Relaxed point defects in BaTe3 (P-421m)

Each is one defect in a periodic cell, named by the atoms that it adds and removes. Nearby atoms may have rearranged, and its site needn't be the most stable one. Unless it was free, the lattice is the bulk crystal's, which may come from another functional.

One Ba vacancy (Ba11Te36, charge -2), relaxed in r2SCAN+rVV10:
47
Lattice="7.9665 7.9665 0 -7.9665 7.9665 0 0 0 13.2461" pbc="T T T"
Te 0.021 3.923 0.512
Te 0.019 11.961 0.506
Te -1.601 2.421 2.211
Te 1.566 5.596 2.198
Te -2.397 6.39 2.239
Te 5.597 6.384 2.178
Te 2.391 9.542 2.22
Te -5.585 9.578 2.164
Te -1.57 10.343 2.168
Te 1.603 13.515 2.234
Te 3.985 7.892 3.884
Te -4.013 8.003 3.881
Ba -7.943 7.98 4.276
Ba 3.976 3.975 4.371
Ba 0.008 7.976 4.405
Ba 3.973 11.946 4.405
Te -0.001 3.954 4.886
Te 0.04 11.942 4.881
Te -1.589 2.383 6.587
Te 1.593 5.584 6.588
Te 5.613 6.385 6.645
Te -5.596 9.562 6.639
Te 2.399 9.557 6.647
Te -1.589 10.374 6.575
Te 1.588 13.575 6.598
Te -2.397 6.383 6.658
Te 3.994 7.926 8.349
Te -4.008 7.965 8.353
Ba 3.983 4.003 8.819
Ba 0.003 7.956 8.845
Ba 3.974 11.958 8.851
Ba -7.959 7.965 8.968
Te -0.029 3.964 9.344
Te 0.073 11.945 9.36
Te -1.583 2.385 11.042
Te 1.58 5.585 11.021
Te 5.568 6.366 11.038
Te 2.39 9.54 11.028
Te -5.544 9.581 10.995
Te -1.579 10.362 10.996
Te -2.374 6.396 11.068
Te 1.595 13.561 11.085
Te -4.045 7.945 12.714
Te 4.006 7.942 12.726
Ba 3.969 3.98 13.214
Ba 0.014 7.97 13.243
Ba 3.975 11.943 13.242

One Te vacancy (Ba12Te35, charge +2), relaxed in r2SCAN+rVV10:
47
Lattice="7.9665 7.9665 0 -7.9665 7.9665 0 0 0 13.2461" pbc="T T T"
Ba 3.872 11.977 0.021
Ba 0.02 15.83 0.032
Te -0.234 3.715 0.223
Te 0.031 11.957 0.516
Te -1.698 2.303 2.1
Te 5.433 6.3 2.23
Te -2.321 6.378 2.238
Te 2.315 9.451 2.208
Te -5.617 9.645 2.213
Te -1.584 10.367 2.169
Te 1.596 13.551 2.251
Te -3.952 8.011 3.901
Te 3.912 7.905 3.957
Ba 7.928 7.96 4.418
Ba 3.96 11.91 4.413
Ba -0.017 8.087 4.485
Ba -3.87 11.887 4.48
Te 0.011 11.937 4.918
Te -0.021 3.929 4.981
Te -2.414 6.403 6.579
Te -5.558 9.541 6.593
Te -1.564 10.387 6.648
Te 1.601 13.566 6.572
Te -1.612 2.382 6.672
Te 1.569 5.535 6.674
Te 5.565 6.391 6.663
Te 2.409 9.567 6.663
Te -3.973 7.961 8.32
Te 4.029 8.005 8.379
Ba -4.056 4.104 8.813
Ba -7.872 7.904 8.823
Ba 0.014 7.989 8.849
Ba -3.961 11.956 8.84
Te 0.124 4.087 9.206
Te 0.058 11.975 9.316
Te -5.553 9.543 11.008
Te 2.45 9.58 11.024
Te -1.553 10.391 10.969
Te 1.603 13.57 11.042
Te 1.623 5.606 11.062
Te -2.398 6.389 11.06
Te 5.583 6.414 11.063
Te -1.465 2.516 11.165
Te -3.98 7.968 12.74
Te 3.927 7.91 12.769
Ba -0.072 8.071 13.155
Ba -3.896 11.836 13.151

One Te vacancy (Ba12Te35, charge -2), relaxed in r2SCAN+rVV10:
47
Lattice="7.9665 7.9665 0 -7.9665 7.9665 0 0 0 13.2461" pbc="T T T"
Ba -0.044 0.045 0.024
Ba -3.934 3.938 0.01
Ba 3.917 4.033 0.02
Ba 0.066 7.924 0.026
Te 0.015 11.933 0.522
Te -1.448 2.531 2.141
Te 1.461 5.442 2.174
Te -2.35 6.357 2.227
Te -5.577 9.557 2.223
Te -1.59 10.358 2.202
Te 1.6 13.547 2.224
Te 5.533 6.419 2.288
Te 2.435 9.529 2.261
Te -3.987 7.931 3.864
Te 3.994 7.977 4.054
Ba -0.092 0.119 4.407
Ba -3.87 3.888 4.398
Te -0.008 3.977 4.376
Ba 3.859 4.085 4.405
Ba 0.115 7.85 4.409
Te 0.023 11.934 4.922
Te -1.513 2.478 6.588
Te 1.51 5.491 6.619
Te -5.604 9.581 6.628
Te 2.412 9.558 6.648
Te -1.601 10.358 6.578
Te 1.602 13.553 6.613
Te -2.35 6.353 6.659
Te 5.557 6.397 6.675
Te -4.004 7.952 8.244
Te 3.977 7.965 8.384
Ba -0.053 0.08 8.841
Ba -3.915 3.948 8.822
Ba 3.912 4.031 8.832
Ba 0.052 7.915 8.838
Te 0.012 3.983 9.212
Te 0.016 11.936 9.318
Te -1.563 2.438 11.016
Te 1.551 5.552 11.032
Te -1.604 10.365 10.998
Te 1.599 13.557 11.019
Te -2.364 6.371 11.137
Te 5.559 6.388 11.099
Te -5.613 9.603 11.124
Te 2.4 9.563 11.074
Te -4.006 7.956 12.764
Te 3.974 7.961 12.826

One Te vacancy (Ba12Te35, charge -1, atomic moments summing to 0.6 μB), loosely relaxed in r2SCAN+rVV10:
47
Lattice="7.9665 7.9665 0 -7.9665 7.9665 0 0 0 13.2461" pbc="T T T"
Ba -0.03 0.048 0.044
Ba -3.957 3.962 0.028
Ba 3.937 4.007 0.023
Ba 0.05 7.924 0.045
Te 0.022 11.939 0.503
Te -1.296 2.684 2.067
Te 1.302 5.288 2.09
Te -2.347 6.352 2.24
Te 5.534 6.42 2.24
Te 2.429 9.532 2.218
Te -5.583 9.574 2.243
Te -1.584 10.358 2.175
Te 1.593 13.557 2.216
Te -3.991 7.93 3.86
Te 3.988 7.973 4.002
Ba -0.051 0.109 4.384
Ba -3.893 3.931 4.364
Ba 3.883 4.05 4.372
Ba 0.084 7.866 4.373
Te 0.001 3.958 4.841
Te 0.022 11.928 4.891
Te -1.585 2.414 6.642
Te 1.589 5.561 6.647
Te 5.57 6.382 6.639
Te -5.585 9.571 6.648
Te 2.396 9.563 6.614
Te -1.596 10.357 6.564
Te 1.593 13.555 6.588
Te -2.365 6.363 6.658
Te -3.998 7.946 8.28
Te 3.974 7.959 8.336
Ba -0.005 0.033 8.849
Ba -3.974 3.998 8.833
Ba 3.968 3.99 8.817
Ba 0.017 7.956 8.832
Te 0.005 3.979 9.323
Te 0.009 11.945 9.311
Te -1.592 2.416 11.01
Te 1.581 5.573 11.008
Te -1.58 10.351 10.995
Te 1.593 13.56 11.021
Te -2.374 6.377 11.121
Te 5.567 6.387 11.09
Te -5.611 9.598 11.114
Te 2.388 9.565 11.05
Te -4.003 7.959 12.759
Te 3.965 7.96 12.791

One interstitial Ba atom (Ba13Te36, charge +2), loosely relaxed in r2SCAN+rVV10:
49
Lattice="7.9665 7.9665 0 -7.9665 7.9665 0 0 0 13.2461" pbc="T T T"
Ba 0.04 15.498 0.007
Te 0.081 11.84 0.491
Te 1.966 5.57 2
Te -1.604 2.145 2.069
Te -2.876 6.76 2.119
Te -0.75 4.876 2.185
Te 2.459 9.491 2.243
Te -5.621 9.602 2.154
Te -1.478 10.269 2.224
Te 5.541 6.406 2.289
Te 1.63 13.415 2.262
Te 3.988 7.973 4.073
Te -4.17 8.097 4.246
Ba 0.183 7.917 4.379
Ba 4.035 11.741 4.39
Ba -3.929 11.885 4.393
Ba 0.036 15.886 4.41
Te 0.054 11.865 4.844
Te 0.211 3.69 5.237
Te -2.483 6.412 6.346
Te 5.612 6.326 6.557
Te 2.412 9.51 6.612
Te -1.536 10.331 6.578
Te 1.607 13.477 6.567
Te -1.611 2.268 6.745
Te 1.667 5.577 6.667
Te -5.595 9.575 6.727
Te -3.928 7.884 8.348
Te 4.021 7.882 8.258
Ba -3.977 4.124 8.783
Ba -0.13 7.904 8.772
Ba -3.872 11.954 8.787
Ba 0.011 15.764 8.813
Te -0.023 4.007 9.196
Te 0.068 11.893 9.189
Te -1.703 2.335 10.791
Te 1.661 5.668 10.809
Te -5.486 9.472 10.808
Te 2.422 9.537 10.874
Te -1.497 10.307 10.923
Te 5.609 6.327 11.023
Te 1.629 13.451 10.999
Te -2.341 6.326 11.297
Te 3.975 7.964 12.62
Te -4.078 8.006 12.824
Ba 0.589 3.377 12.876
Ba 0.171 8.029 13.175
Ba -3.543 11.844 13.22
Ba 3.919 11.795 13.196

One interstitial Ba atom (Ba13Te36, charge +3, atomic moments summing to 0.6 μB), loosely relaxed in r2SCAN+rVV10:
49
Lattice="7.9665 7.9665 0 -7.9665 7.9665 0 0 0 13.2461" pbc="T T T"
Te 0.061 11.8 0.459
Te 2.01 5.617 2.048
Te -1.654 2.284 2.131
Te -0.796 5.057 2.06
Te -3.095 6.659 2.109
Te -5.553 9.522 2.221
Te 2.457 9.508 2.238
Te -1.477 10.209 2.207
Te 1.532 13.45 2.249
Te 5.492 6.407 2.294
Te 3.985 8.026 4.11
Ba 0.003 0.026 4.419
Ba 0.224 7.897 4.397
Te -4.118 8.064 4.418
Ba 3.966 11.792 4.403
Ba -3.888 11.856 4.418
Te 0.033 11.852 4.851
Te 0.135 3.797 5.16
Te -2.442 6.373 6.416
Te 5.601 6.352 6.543
Te 2.432 9.504 6.595
Te -1.51 10.308 6.606
Te 1.575 13.481 6.57
Te -1.594 2.321 6.725
Te 1.69 5.528 6.677
Te -5.535 9.537 6.718
Te 4.029 7.892 8.28
Te -3.907 7.86 8.379
Ba -4.017 4.057 8.777
Ba -0.009 7.903 8.769
Ba -3.814 11.97 8.788
Ba -0.041 15.778 8.813
Te 0.019 3.972 9.226
Te 0.065 11.898 9.168
Te -1.667 2.344 10.848
Te -5.498 9.481 10.757
Te 1.698 5.609 10.865
Te 2.436 9.534 10.881
Te -1.469 10.291 10.918
Te 5.594 6.33 11.027
Te 1.591 13.469 10.997
Te -2.334 6.308 11.12
Te -4.025 7.97 12.619
Te 3.974 7.966 12.643
Ba 0.656 3.315 12.975
Ba 0.202 8.007 13.133
Ba -3.515 11.816 13.211
Ba 3.89 11.806 13.162
Ba -0.03 15.521 13.243

One interstitial Te atom (Ba12Te37, charge +2), relaxed in r2SCAN+rVV10:
49
Lattice="7.9665 7.9665 0 -7.9665 7.9665 0 0 0 13.2461" pbc="T T T"
Ba -0.217 15.515 0.102
Te 0.02 11.878 0.469
Te -0.506 4.451 0.935
Te -1.724 2.33 2.249
Te 1.62 5.662 2.233
Te -2.465 6.417 2.214
Te -5.481 9.442 2.167
Te 2.387 9.548 2.172
Te -1.595 10.347 2.172
Te 1.579 13.466 2.261
Te 5.517 6.325 2.392
Te 3.911 7.997 3.976
Te -3.87 7.836 4.416
Ba 0.059 8.04 4.398
Ba -3.986 11.83 4.449
Ba 3.917 11.875 4.406
Ba -7.888 7.944 4.457
Te 0.055 3.888 4.921
Te 0.002 11.91 4.883
Te -2.377 6.356 6.425
Te 5.555 6.403 6.533
Te -1.566 2.385 6.621
Te 1.594 5.551 6.581
Te 2.379 9.576 6.613
Te 1.556 13.504 6.641
Te -5.487 9.464 6.749
Te -1.568 10.389 6.653
Te 3.987 7.955 8.251
Te -3.933 7.867 8.49
Ba 4.018 4.114 8.793
Ba 0.015 8.004 8.805
Ba 3.935 11.981 8.795
Ba -0.065 15.863 8.825
Te 0.022 4.043 9.214
Te 0.023 11.934 9.244
Te -5.32 9.359 10.677
Te -1.491 2.456 10.971
Te 1.59 5.6 10.959
Te 5.542 6.408 10.981
Te 2.424 9.578 10.965
Te -1.562 10.404 10.991
Te 1.56 13.526 11.025
Te -2.357 6.336 11.052
Te 3.949 7.965 12.691
Te -3.874 7.836 12.871
Te 1.245 2.504 13.023
Ba 0.058 8.085 13.171
Ba 3.846 11.923 13.184
Ba -3.777 12.098 13.234

One interstitial Te atom (Ba12Te37, charge +4), loosely relaxed in r2SCAN+rVV10:
49
Lattice="7.9665 7.9665 0 -7.9665 7.9665 0 0 0 13.2461" pbc="T T T"
Ba -3.698 11.887 0.054
Ba -0.016 15.635 0.077
Te 0.043 11.885 0.507
Te -0.646 4.64 0.991
Te -5.579 9.515 2.11
Te 2.457 9.502 2.235
Te -1.661 2.379 2.257
Te 1.629 5.594 2.27
Te -2.563 6.532 2.329
Te -1.519 10.325 2.25
Te 1.583 13.482 2.272
Te 5.52 6.374 2.351
Te 3.958 7.97 4.144
Te -4.094 8.024 4.275
Ba -7.833 7.913 4.443
Ba 0.076 8.04 4.435
Ba -3.935 11.768 4.43
Ba 3.865 11.893 4.441
Te 0.021 3.904 4.702
Te 0.031 11.886 4.857
Te -2.448 6.418 6.361
Te -1.516 2.443 6.641
Te 5.539 6.387 6.572
Te -1.54 10.347 6.611
Te 1.554 13.486 6.635
Te 1.548 5.479 6.676
Te 2.444 9.495 6.708
Te -5.531 9.508 6.757
Te -3.913 7.875 8.393
Te 4.031 7.88 8.444
Te -0.008 4.017 8.667
Ba -4.032 4.136 8.796
Ba -0.118 7.973 8.785
Ba -3.801 11.943 8.81
Ba -0.022 15.759 8.822
Te 0.043 11.893 9.238
Te -5.318 9.313 10.736
Te -1.55 2.323 10.967
Te 1.693 5.476 11.009
Te 2.537 9.438 11.007
Te -1.519 10.334 10.997
Te 1.569 13.486 11.028
Te 5.571 6.358 11.116
Te -2.322 6.32 11.194
Te 0.823 3.11 12.233
Te 4.009 7.888 12.927
Te -3.92 7.878 13.05
Ba 0.09 8.134 13.222
Ba 3.787 11.926 13.225

One interstitial Te atom (Ba12Te37, charge -2), relaxed in r2SCAN+rVV10:
49
Lattice="7.9665 7.9665 0 -7.9665 7.9665 0 0 0 13.2461" pbc="T T T"
Te -5.802 9.787 0.429
Te -0.028 11.946 0.406
Te -0.304 4.269 0.612
Te -2.407 6.358 2.065
Te -1.73 10.411 2.07
Te 1.554 13.642 2.083
Te -1.62 2.372 2.162
Te 1.577 5.615 2.185
Te 5.391 6.594 2.264
Te 2.151 9.771 2.551
Te -5.805 9.808 3.241
Te -3.913 7.799 4.05
Te 3.739 8.181 4.232
Ba -3.996 4.033 4.389
Ba 4.175 4.272 4.43
Ba -0.106 7.943 4.395
Ba -0.177 15.672 4.451
Te -0.045 11.943 4.908
Te -0.056 4.02 4.987
Te -1.557 2.295 6.569
Te 1.643 5.553 6.614
Te -2.266 6.208 6.583
Te -5.482 9.449 6.636
Te 2.382 9.514 6.618
Te -1.619 10.32 6.554
Te 1.601 13.48 6.61
Te 5.564 6.399 6.661
Te -3.894 7.809 8.365
Te 4.028 7.886 8.603
Ba -3.931 11.908 8.744
Ba 0.031 7.854 8.785
Ba 4.069 11.843 8.772
Ba 0.064 15.836 8.755
Te 0.126 11.741 9.219
Te 0.13 3.819 9.34
Te 5.677 6.262 10.547
Te -5.407 9.363 10.7
Te -2.255 6.171 10.879
Te 2.43 9.478 10.873
Te -1.537 2.306 10.995
Te 1.635 5.521 11.006
Te -1.555 10.307 10.961
Te 1.608 13.429 10.959
Te -3.864 7.79 12.549
Te 3.749 8.15 12.95
Ba 4.21 4.488 13.084
Ba 7.507 7.685 13.072
Ba 0.11 8.067 13.209
Ba 3.874 11.811 13.193

One interstitial Te atom (Ba12Te37, charge +3, atomic moments summing to 0.6 μB), relaxed in r2SCAN+rVV10:
49
Lattice="7.9665 7.9665 0 -7.9665 7.9665 0 0 0 13.2461" pbc="T T T"
Ba -3.687 12.125 0.014
Ba -0.226 15.571 0.059
Te 0.014 11.911 0.477
Te -0.527 4.499 0.986
Te -5.474 9.457 2.029
Te -1.725 2.343 2.237
Te -2.476 6.431 2.242
Te 2.389 9.54 2.178
Te -1.57 10.34 2.191
Te 1.576 13.513 2.24
Te 1.642 5.661 2.252
Te 5.544 6.364 2.41
Te 3.907 8.004 4.002
Te -3.9 7.859 4.424
Ba 0.066 8.018 4.403
Ba -3.973 11.826 4.448
Ba 3.884 11.869 4.401
Ba -7.86 7.977 4.45
Te 0.049 3.889 4.916
Te -0.007 11.912 4.89
Te -2.418 6.368 6.389
Te 5.548 6.41 6.547
Te -1.575 2.395 6.628
Te 1.573 5.528 6.625
Te 2.374 9.562 6.628
Te -1.561 10.369 6.641
Te 1.536 13.508 6.64
Te -5.5 9.457 6.757
Te 3.978 7.94 8.278
Te -3.917 7.877 8.489
Ba 7.903 7.906 8.816
Ba -0.004 7.995 8.799
Ba -3.897 12.033 8.802
Ba 3.895 11.984 8.801
Te 0.006 3.989 9.149
Te 0.018 11.934 9.251
Te -5.302 9.328 10.714
Te -1.5 2.423 10.974
Te 1.596 5.478 10.989
Te -2.351 6.304 11.02
Te 5.541 6.41 10.972
Te 2.419 9.542 10.979
Te -1.545 10.39 11.005
Te 1.545 13.53 11.032
Te 3.953 7.944 12.713
Te -3.847 7.815 12.857
Te 1.249 2.648 12.952
Ba 0.054 8.068 13.181
Ba 3.837 11.928 13.18

One interstitial Te atom (Ba12Te37, charge -3, atomic moments summing to 0.6 μB), relaxed in r2SCAN+rVV10:
49
Lattice="7.9665 7.9665 0 -7.9665 7.9665 0 0 0 13.2461" pbc="T T T"
Te -5.831 9.811 0.416
Te -0.023 11.95 0.422
Te -0.28 4.286 0.697
Te -2.338 6.295 2.021
Te -1.736 10.416 2.085
Te 1.561 13.655 2.101
Te -1.692 2.308 2.159
Te 1.659 5.676 2.193
Te 5.381 6.592 2.277
Te 2.136 9.774 2.575
Te -5.825 9.823 3.24
Te -3.925 7.786 3.977
Te 3.719 8.194 4.266
Ba -3.94 4.003 4.383
Ba 4.142 4.285 4.447
Ba -0.087 7.89 4.388
Ba 7.744 7.747 4.465
Te -0.076 11.984 4.905
Te -0.007 4.002 5.028
Te -1.612 10.31 6.541
Te -1.634 2.249 6.611
Te 1.674 5.616 6.637
Te -2.235 6.178 6.581
Te -5.533 9.496 6.626
Te 2.36 9.535 6.627
Te 1.606 13.491 6.595
Te 5.577 6.367 6.668
Te -3.906 7.828 8.302
Te 4.053 7.862 8.596
Ba -3.959 11.904 8.73
Ba 0.045 15.873 8.731
Ba 0.03 7.838 8.784
Ba 4.083 11.836 8.772
Te 0.147 11.729 9.201
Te 0.106 3.845 9.335
Te 5.685 6.25 10.541
Te -5.408 9.362 10.68
Te -2.255 6.166 10.877
Te 2.45 9.457 10.866
Te -1.546 10.309 10.943
Te -1.575 2.287 10.974
Te 1.66 5.549 10.983
Te 1.608 13.432 10.951
Te -3.869 7.793 12.54
Te 3.759 8.168 12.979
Ba 4.203 4.513 13.096
Ba 7.476 7.696 13.084
Ba 0.179 8.061 13.219
Ba 3.88 11.737 13.203

Ba in place of one Te atom (Ba13Te35, charge +2), relaxed in r2SCAN+rVV10:
48
Lattice="7.9665 7.9665 0 -7.9665 7.9665 0 0 0 13.2461" pbc="T T T"
Ba 0.134 3.867 0.482
Te 0.017 11.94 0.483
Te 2.224 9.7 2.08
Te 5.726 6.217 2.155
Te -2.377 6.353 2.19
Te -5.54 9.543 2.174
Te -1.587 10.359 2.189
Te 1.583 13.56 2.223
Te -1.916 2.101 2.454
Te 1.888 5.866 2.532
Te 3.954 7.956 3.345
Te -3.965 7.934 4.042
Ba -7.922 7.944 4.444
Ba -3.913 11.884 4.449
Ba 3.909 12 4.44
Ba -0.053 8.029 4.455
Te -0.006 3.988 4.971
Te 0.004 11.943 4.981
Te -5.526 9.518 6.547
Te -1.602 2.415 6.631
Te -2.44 6.412 6.607
Te 5.569 6.397 6.596
Te 2.387 9.564 6.58
Te 1.58 5.566 6.672
Te -1.57 10.376 6.684
Te 1.572 13.547 6.686
Te 3.973 7.973 8.24
Te -4 7.959 8.36
Ba -0.009 0.059 8.834
Ba 3.945 3.994 8.829
Ba 0.044 7.955 8.834
Ba 3.985 11.918 8.825
Te 0.001 3.998 9.335
Te 0.03 11.955 9.268
Te 5.583 6.375 10.949
Te 2.374 9.588 10.968
Te -1.572 10.378 10.958
Te 1.588 13.564 10.989
Te -1.596 2.425 11.098
Te 1.614 5.593 11.098
Te -2.43 6.404 11.128
Te -5.635 9.647 11.228
Te 3.945 7.924 12.575
Te -4.014 7.971 12.883
Ba -0.024 8.142 13.197
Ba -3.748 11.97 13.186
Ba 3.793 11.976 13.203
Ba -0.044 15.712 13.205

Ba in place of one Te atom (Ba13Te35, charge +4), loosely relaxed in r2SCAN+rVV10:
48
Lattice="7.9665 7.9665 0 -7.9665 7.9665 0 0 0 13.2461" pbc="T T T"
Te 0.029 11.936 0.435
Ba 0.105 3.859 0.526
Te 2.215 9.677 2.075
Te -1.553 10.345 2.149
Te 5.757 6.232 2.189
Te -2.391 6.335 2.166
Te -5.514 9.525 2.173
Te 1.57 13.552 2.191
Te -1.928 2.097 2.504
Te 1.938 5.86 2.517
Te 3.984 7.983 3.376
Te -3.966 7.926 4.093
Ba -7.895 7.934 4.419
Ba -0.085 8.035 4.415
Ba -3.856 11.878 4.409
Ba 3.862 12.027 4.41
Te -0.079 4.036 4.929
Te 0.004 11.95 4.939
Te -5.482 9.498 6.501
Te -1.582 2.422 6.623
Te 1.599 5.516 6.627
Te -2.472 6.4 6.614
Te 5.549 6.415 6.597
Te 2.366 9.537 6.553
Te -1.541 10.391 6.679
Te 1.568 13.54 6.666
Te 3.945 7.953 8.237
Te -4.001 7.943 8.39
Ba 0.03 0.052 8.825
Ba 0.025 7.935 8.804
Ba -4.004 11.907 8.818
Ba 3.924 11.884 8.816
Te -0.024 4 9.224
Te 0.016 11.97 9.23
Te 5.581 6.396 10.923
Te -1.53 10.374 10.945
Te -1.576 2.458 11.049
Te 1.585 5.562 11.017
Te 2.348 9.531 10.985
Te 1.597 13.557 10.979
Te -2.496 6.446 11.113
Te -5.647 9.658 11.316
Te 3.965 7.913 12.589
Te -3.948 8.038 12.964
Ba -0.001 8.088 13.194
Ba 3.802 11.925 13.205
Ba -3.711 12.023 13.206
Ba -0.058 15.723 13.204

Ba in place of one Te atom (Ba13Te35, charge -2), loosely relaxed in r2SCAN+rVV10:
48
Lattice="7.9665 7.9665 0 -7.9665 7.9665 0 0 0 13.2461" pbc="T T T"
Ba -3.76 12.02 0.108
Ba 0.04 15.691 0.13
Te 0.033 11.926 0.624
Te -2.117 6.08 1.596
Te -5.394 9.417 2.139
Te -1.541 2.267 2.292
Te 1.678 5.527 2.302
Te 2.415 9.49 2.343
Te -1.591 10.331 2.275
Te 1.685 13.522 2.326
Te 5.575 6.42 2.419
Te 4.002 7.978 4.169
Ba -3.82 3.984 4.316
Te -3.897 7.783 4.295
Ba -0.14 7.757 4.302
Te 0.002 3.946 4.39
Ba 3.891 3.956 4.462
Ba -7.824 8.065 4.477
Te 0.021 11.922 4.971
Te -1.518 2.516 6.576
Te 1.456 5.526 6.589
Te -2.606 6.506 6.562
Te 2.346 9.565 6.55
Te -1.644 10.396 6.628
Te 5.562 6.442 6.688
Te 1.53 13.55 6.704
Te -5.605 9.656 6.78
Te 3.915 8.012 8.318
Te -4.139 8.154 8.598
Ba 3.957 11.972 8.745
Ba -0.085 7.988 8.751
Ba 0.049 0.137 8.902
Ba 3.886 4.041 8.883
Te -0.043 4.077 8.991
Te -0.027 11.961 9.294
Te -1.706 2.44 10.811
Te 1.561 5.725 10.849
Te -2.483 6.441 10.955
Te 2.353 9.576 10.984
Te -1.634 10.395 11
Te 1.586 13.56 11.009
Te 5.557 6.454 11.099
Te -5.661 9.687 11.373
Te 3.932 8.001 12.803
Te -3.874 7.846 13.086
Ba 0.123 3.853 13.169
Ba 0.047 8.117 13.2
Ba 3.836 11.854 13.2

Ba in place of one Te atom (Ba13Te35, charge +1, atomic moments summing to 0.6 μB), loosely relaxed in r2SCAN+rVV10:
48
Lattice="7.9665 7.9665 0 -7.9665 7.9665 0 0 0 13.2461" pbc="T T T"
Ba 0.063 8.136 0.019
Ba 3.808 11.874 0.037
Ba -3.709 12.005 0.035
Ba -0.107 15.701 0.057
Te -0.003 11.924 0.564
Te -2.419 6.395 2.205
Te -5.575 9.546 2.178
Te -1.616 2.467 2.273
Te 1.63 5.591 2.271
Te 5.515 6.411 2.34
Te 2.394 9.494 2.293
Te -1.574 10.355 2.274
Te 1.56 13.535 2.277
Te -3.985 7.952 3.949
Te 3.94 7.945 4.11
Ba -0.049 0.071 4.425
Ba 3.949 4.004 4.438
Ba 0.037 7.92 4.441
Ba 3.961 11.909 4.418
Te -0.058 3.964 4.692
Te -0.001 11.942 4.903
Te -1.571 2.465 6.614
Te -2.425 6.385 6.592
Te -5.576 9.559 6.632
Te 2.394 9.56 6.63
Te -1.577 10.371 6.608
Te 1.552 13.561 6.612
Te 1.541 5.515 6.655
Te 5.564 6.413 6.661
Te -3.995 7.953 8.284
Te 3.999 8.004 8.342
Ba -4.032 4.067 8.819
Ba -7.933 7.997 8.845
Ba -0.031 7.975 8.821
Ba -3.98 11.928 8.822
Te 0.04 4.032 9.062
Te 0.02 11.961 9.288
Te -1.684 2.39 10.801
Te 1.674 5.693 10.829
Te 5.556 6.415 11.036
Te 2.392 9.577 11.021
Te -1.572 10.366 10.98
Te 1.582 13.568 11.03
Te -5.58 9.587 11.229
Te -2.343 6.336 11.289
Te 3.949 7.955 12.769
Te -3.981 7.938 12.984
Ba 0.222 3.78 13.09

Te in place of one Ba atom (Ba11Te37, charge +2), loosely relaxed in r2SCAN+rVV10:
48
Lattice="7.9665 7.9665 0 -7.9665 7.9665 0 0 0 13.2461" pbc="T T T"
Ba -0.013 7.979 0.038
Ba -3.966 4 0.136
Ba -4 11.914 0.13
Te 0.067 3.968 0.491
Te -0.086 11.896 0.547
Te -5.587 9.457 2.135
Te -1.531 2.458 2.231
Te 1.562 5.605 2.246
Te -2.414 6.428 2.249
Te 5.505 6.445 2.194
Te 2.39 9.541 2.21
Te -1.625 10.333 2.279
Te 1.522 13.462 2.263
Te 3.944 7.928 3.987
Te -4.045 7.989 3.983
Ba 7.962 7.963 4.232
Ba -3.985 3.989 4.415
Ba 3.913 3.985 4.396
Ba 0.003 7.965 4.473
Te -0.008 3.961 4.756
Te 0.036 11.934 4.773
Te -1.554 2.433 6.563
Te 5.51 6.417 6.604
Te -5.533 9.542 6.609
Te 1.541 13.491 6.607
Te 1.499 5.528 6.682
Te -2.402 6.384 6.681
Te 2.376 9.578 6.655
Te -1.552 10.444 6.671
Te 3.969 8.002 8.344
Te -4.018 7.904 8.376
Ba -0.002 0.001 8.574
Ba 3.953 4.035 8.736
Ba 3.991 11.934 8.767
Ba 0.025 7.973 8.872
Te 0.142 3.931 9.245
Te -0.144 11.956 9.172
Te 1.678 5.563 11.036
Te -1.703 10.398 10.964
Te -1.449 2.439 11.093
Te -2.421 6.31 11.09
Te -5.482 9.398 11.084
Te 2.418 9.671 11.132
Te 1.426 13.415 11.14
Te 5.482 6.524 11.235
Te 0.031 15.871 12.027
Te -3.969 7.797 12.931
Te 3.928 8.111 13.015

Te in place of one Ba atom (Ba11Te37, charge +4), relaxed in r2SCAN+rVV10:
48
Lattice="7.9665 7.9665 0 -7.9665 7.9665 0 0 0 13.2461" pbc="T T T"
Ba -3.66 3.872 0.047
Ba 3.919 4.131 0.014
Te -0.288 11.626 0.376
Te 0.095 3.996 0.464
Te 1.377 13.419 1.86
Te -5.633 9.477 2.09
Te -1.321 2.35 2.205
Te 1.53 5.677 2.219
Te -2.49 6.376 2.221
Te 5.428 6.632 2.22
Te 2.305 9.614 2.243
Te -1.83 10.371 2.276
Te -4.124 7.936 3.892
Te 3.875 8.07 4.059
Ba -3.883 3.962 4.436
Ba 3.811 4.072 4.443
Ba -0.082 8.007 4.449
Ba 0.054 15.841 4.38
Te 0.037 4.011 4.776
Te -0.057 11.986 4.891
Te -1.448 2.415 6.549
Te 1.526 5.682 6.566
Te -2.448 6.426 6.633
Te 5.529 6.431 6.588
Te -5.607 9.561 6.606
Te -1.656 10.443 6.618
Te 1.607 13.469 6.621
Te 2.375 9.623 6.68
Te -4.091 7.922 8.328
Te 3.993 8.005 8.311
Ba 3.809 4.075 8.724
Ba -3.787 3.902 8.752
Ba -0.069 8.024 8.827
Ba -0.015 15.909 8.787
Te -0.23 11.882 9.122
Te 0.087 4.164 9.276
Te -1.848 10.391 10.883
Te -1.324 2.458 10.976
Te 1.691 5.775 11.015
Te -2.437 6.357 11.067
Te -5.645 9.515 11.071
Te 2.436 9.669 11.103
Te 1.592 12.82 11.167
Te 6.101 6.736 11.712
Te -7.143 7.353 12.846
Te -3.967 7.936 12.772
Ba -0.034 7.977 13.241
Te 4.076 8.161 13.158
